Relaxed structures from a DFT study of gaseous PH2(vinyl); name: vinylphosphine

They can include metastable forms and fragments. An ion may have rearranged or come apart. Learned potentials proposed many of the starting structures.

The neutral form of PH2(vinyl) (2 C, 5 H and 1 P atoms, singlet), relaxed in ωB97X-D3(BJ):
8
pbc="F F F"
P -1.244 0.505 -0.662
H -2.222 -0.434 -0.247
H -1.703 1.491 0.246
C 1.339 -0.31 -0.202
C 0.143 -0.126 0.344
H 2.179 -0.685 0.376
H 1.521 -0.089 -1.25
H -0.012 -0.353 1.395

The cation of PH2(vinyl) (2 C, 5 H and 1 P atoms, charge +1, doublet), relaxed in ωB97X-D3(BJ):
8
pbc="F F F"
P -1.052 0.953 -0.05
H -1.137 0.926 -1.448
H -2.318 0.803 0.529
C 1.167 -0.564 -0.191
C 0.117 -0.165 0.564
H 1.899 -1.259 0.208
H 1.312 -0.227 -1.213
H 0.012 -0.468 1.602
